Relaxed structures: Na2AgCl3

Films of Na2AgCl3 were cut with (001), (100) or (110) faces. Each has the bulk's composition, and bare surfaces. Indices refer to the conventional cell of the ordered crystal (I4/mmm). On the cubic axes of the simpler crystal in which Na and Ag aren't told apart, (001) is of the type {100}, (100) is of the type {110} and (110) is of the type {100}. The in-plane lattice was held at the bulk's, and all atoms relaxed.

Na2AgCl3 (I4/mmm), relaxed in PBEsol (GPAW):
{"group": "I4/mmm", "cell": {"a": 3.911, "c": 16.578}, "sites": [["Ag", "2a", 0, 0, 0], ["Cl", "2b", 0, 0, 0.5], ["Cl", "4e", 0, 0, 0.1649], ["Na", "4e", 0, 0, 0.3353]]}

Na2AgCl3 (I4/mmm), relaxed in AM05 (SIESTA):
{"group": "I4/mmm", "cell": {"a": 3.977, "c": 16.846}, "sites": [["Ag", "2a", 0, 0, 0], ["Cl", "2b", 0, 0, 0.5], ["Cl", "4e", 0, 0, 0.1648], ["Na", "4e", 0, 0, 0.3362]]}

The (001) surface of Na2AgCl3 (I4/mmm), 8.3 Å film, relaxed in HSE06 (VASP):
6
Lattice="3.9785 0 0 0 3.9785 0 0 0 18.465" pbc="T T F"
Cl 1.989 1.989 6.402
Na 0 0 6.51
Cl 0 0 9.233
Ag 1.989 1.989 9.233
Na 0 0 11.955
Cl 1.989 1.989 12.063

The (001) surface of Na2AgCl3 (I4/mmm), 8.3 Å film, relaxed in PBEsol (GPAW):
6
Lattice="3.9107 0 0 0 3.9107 0 0 0 18.465" pbc="T T F"
Cl 1.955 1.955 6.465
Na 0 0 6.552
Cl 0 0 9.233
Ag 1.955 1.955 9.233
Na 0 0 11.913
Cl 1.955 1.955 12

The (001) surface of Na2AgCl3 (I4/mmm), 8.3 Å film, relaxed in r2SCAN (VASP):
6
Lattice="3.9342 0 0 0 3.9342 0 0 0 18.465" pbc="T T F"
Cl 1.967 1.967 6.413
Na 0 0 6.522
Cl 0 0 9.233
Ag 1.967 1.967 9.233
Na 0 0 11.943
Cl 1.967 1.967 12.052

The (001) surface of Na2AgCl3 (I4/mmm), 8.3 Å film, relaxed in AM05 (SIESTA):
6
Lattice="3.9772 0 0 0 3.9772 0 0 0 18.465" pbc="T T F"
Cl 1.989 1.989 6.429
Na 0 0 6.533
Cl 0 0 9.233
Ag 1.989 1.989 9.233
Na 0 0 11.932
Cl 1.989 1.989 12.036

The (100) surface of Na2AgCl3 (I4/mmm), 7.8 Å film, relaxed in HSE06 (VASP):
24
Lattice="3.9785 0 0 0 16.8735 0 0 0 18.874" pbc="T T F"
Cl 1.989 0 6.22
Cl 1.989 5.919 6.502
Cl 1.989 10.954 6.502
Na 1.989 2.819 6.593
Na 1.989 14.054 6.593
Ag 1.989 8.437 6.793
Ag 0 0 8.052
Cl 0 2.944 8.327
Cl 0 13.93 8.327
Na 0 5.745 8.392
Na 0 11.129 8.392
Cl 0 8.437 8.878
Cl 1.989 0 9.996
Na 1.989 2.692 10.482
Cl 1.989 5.493 10.548
Cl 1.989 11.38 10.548
Na 1.989 14.182 10.482
Ag 1.989 8.437 10.822
Ag 0 0 12.081
Na 0 5.617 12.281
Na 0 11.256 12.281
Cl 0 2.518 12.372
Cl 0 14.356 12.372
Cl 0 8.437 12.654

The (100) surface of Na2AgCl3 (I4/mmm), 7.8 Å film, relaxed in PBEsol (GPAW):
24
Lattice="3.9107 0 0 0 16.577 0 0 0 18.874" pbc="T T F"
Cl 1.955 0 6.254
Cl 1.955 5.853 6.518
Cl 1.955 10.724 6.518
Na 1.955 2.771 6.609
Na 1.955 13.806 6.609
Ag 1.955 8.288 6.878
Ag 0 0 8.051
Cl 0 2.883 8.357
Na 0 5.653 8.411
Na 0 10.924 8.411
Cl 0 13.694 8.357
Cl 0 8.288 8.952
Cl 1.955 0 9.922
Na 1.955 2.635 10.463
Cl 1.955 5.405 10.517
Cl 1.955 11.172 10.517
Na 1.955 13.942 10.463
Ag 1.955 8.288 10.823
Ag 0 0 11.996
Na 0 5.517 12.265
Na 0 11.06 12.265
Cl 0 2.436 12.356
Cl 0 14.141 12.356
Cl 0 8.288 12.62

The (100) surface of Na2AgCl3 (I4/mmm), 7.8 Å film, relaxed in r2SCAN (VASP):
24
Lattice="3.9342 0 0 0 16.7136 0 0 0 18.874" pbc="T T F"
Cl 1.967 0 6.25
Cl 1.967 5.834 6.509
Cl 1.967 10.879 6.509
Na 1.967 2.803 6.609
Na 1.967 13.911 6.609
Ag 1.967 8.357 6.809
Ag 0 0 8.092
Cl 0 2.897 8.37
Na 0 5.679 8.398
Na 0 11.035 8.398
Cl 0 13.817 8.37
Cl 0 8.357 8.846
Cl 1.967 0 10.028
Na 1.967 2.678 10.476
Cl 1.967 5.46 10.504
Cl 1.967 11.254 10.504
Na 1.967 14.036 10.476
Ag 1.967 8.357 10.782
Ag 0 0 12.065
Na 0 5.554 12.265
Na 0 11.159 12.265
Cl 0 2.522 12.365
Cl 0 14.191 12.365
Cl 0 8.357 12.624

The (100) surface of Na2AgCl3 (I4/mmm), 7.8 Å film, relaxed in AM05 (SIESTA):
24
Lattice="3.9772 0 0 0 16.8438 0 0 0 18.874" pbc="T T F"
Cl 1.989 0 6.22
Cl 1.989 5.938 6.483
Cl 1.989 10.906 6.483
Na 1.989 2.802 6.605
Na 1.989 14.042 6.605
Ag 1.989 8.422 6.868
Ag 0 0 8.032
Cl 0 2.927 8.345
Cl 0 13.917 8.345
Na 0 5.752 8.375
Na 0 11.092 8.375
Cl 0 8.422 8.936
Cl 1.989 0 9.938
Na 1.989 2.67 10.499
Cl 1.989 5.495 10.529
Cl 1.989 11.349 10.529
Na 1.989 14.174 10.499
Ag 1.989 8.422 10.842
Ag 0 0 12.006
Na 0 5.62 12.269
Na 0 11.224 12.269
Cl 0 2.484 12.391
Cl 0 14.36 12.391
Cl 0 8.422 12.654

The (110) surface of Na2AgCl3 (I4/mmm), 11.1 Å film, relaxed in HSE06 (VASP):
24
Lattice="5.6265 0 0 -2.8133 8.4367 0 0 0 21.3072" pbc="T T F"
Cl 0 0 6.402
Cl 2.813 2.748 6.379
Cl 0 5.689 6.379
Na 0 2.786 6.494
Na 2.813 5.651 6.494
Ag 2.813 0 6.585
Ag 0 0 9.153
Na 2.813 2.779 9.227
Na 0 5.658 9.227
Cl 2.813 0 9.323
Cl 0 2.822 9.25
Cl 2.813 5.615 9.25
Cl 0 0 11.984
Na 0 2.779 12.08
Cl 2.813 2.822 12.057
Cl 0 5.615 12.057
Na 2.813 5.658 12.08
Ag 2.813 0 12.154
Ag 0 0 14.723
Na 2.813 2.786 14.813
Na 0 5.651 14.813
Cl 2.813 0 14.905
Cl 0 2.748 14.928
Cl 2.813 5.689 14.928

The (110) surface of Na2AgCl3 (I4/mmm), 11.1 Å film, relaxed in PBEsol (GPAW):
24
Lattice="5.5306 0 0 -2.7653 8.2885 0 0 0 21.3072" pbc="T T F"
Cl 2.765 2.652 6.403
Cl 0 5.637 6.403
Cl 0 0 6.506
Na 0 2.741 6.511
Na 2.765 5.548 6.511
Ag 2.765 0 6.726
Ag 0 0 9.173
Na 2.765 2.725 9.244
Cl 0 2.77 9.25
Cl 2.765 5.518 9.25
Na 0 5.563 9.244
Cl 2.765 0 9.41
Cl 0 0 11.897
Ag 2.765 0 12.134
Na 0 2.725 12.064
Cl 2.765 2.77 12.057
Cl 0 5.518 12.057
Na 2.765 5.563 12.064
Ag 0 0 14.581
Cl 2.765 0 14.801
Na 2.765 2.741 14.797
Na 0 5.548 14.797
Cl 0 2.652 14.904
Cl 2.765 5.637 14.904

The (110) surface of Na2AgCl3 (I4/mmm), 11.1 Å film, relaxed in r2SCAN (VASP):
24
Lattice="5.5638 0 0 -2.7819 8.3568 0 0 0 21.3072" pbc="T T F"
Cl 0 0 6.425
Cl 2.782 2.726 6.422
Cl 0 5.631 6.422
Na 0 2.768 6.521
Na 2.782 5.588 6.521
Ag 2.782 0 6.644
Ag 0 0 9.158
Na 2.782 2.748 9.245
Na 0 5.609 9.245
Cl 0 2.803 9.259
Cl 2.782 5.554 9.259
Cl 2.782 0 9.364
Cl 0 0 11.943
Cl 2.782 2.803 12.048
Cl 0 5.554 12.048
Ag 2.782 0 12.149
Na 0 2.748 12.062
Na 2.782 5.609 12.062
Ag 0 0 14.663
Na 2.782 2.768 14.786
Na 0 5.588 14.786
Cl 2.782 0 14.883
Cl 0 2.726 14.885
Cl 2.782 5.631 14.885

The (110) surface of Na2AgCl3 (I4/mmm), 11.1 Å film, relaxed in AM05 (SIESTA):
24
Lattice="5.6246 0 0 -2.8123 8.4219 0 0 0 21.3072" pbc="T T F"
Cl 0 0 6.43
Cl 2.812 2.698 6.354
Cl 0 5.724 6.354
Na 0 2.77 6.461
Na 2.812 5.652 6.461
Ag 2.812 0 6.696
Ag 0 0 9.119
Cl 0 2.812 9.231
Na 2.812 2.756 9.227
Cl 2.812 5.61 9.231
Na 0 5.666 9.227
Cl 2.812 0 9.4
Cl 0 0 11.907
Na 0 2.756 12.08
Cl 2.812 2.812 12.076
Cl 0 5.61 12.076
Na 2.812 5.666 12.08
Ag 2.812 0 12.188
Ag 0 0 14.611
Na 2.812 2.77 14.846
Na 0 5.652 14.846
Cl 2.812 0 14.877
Cl 0 2.698 14.953
Cl 2.812 5.724 14.953
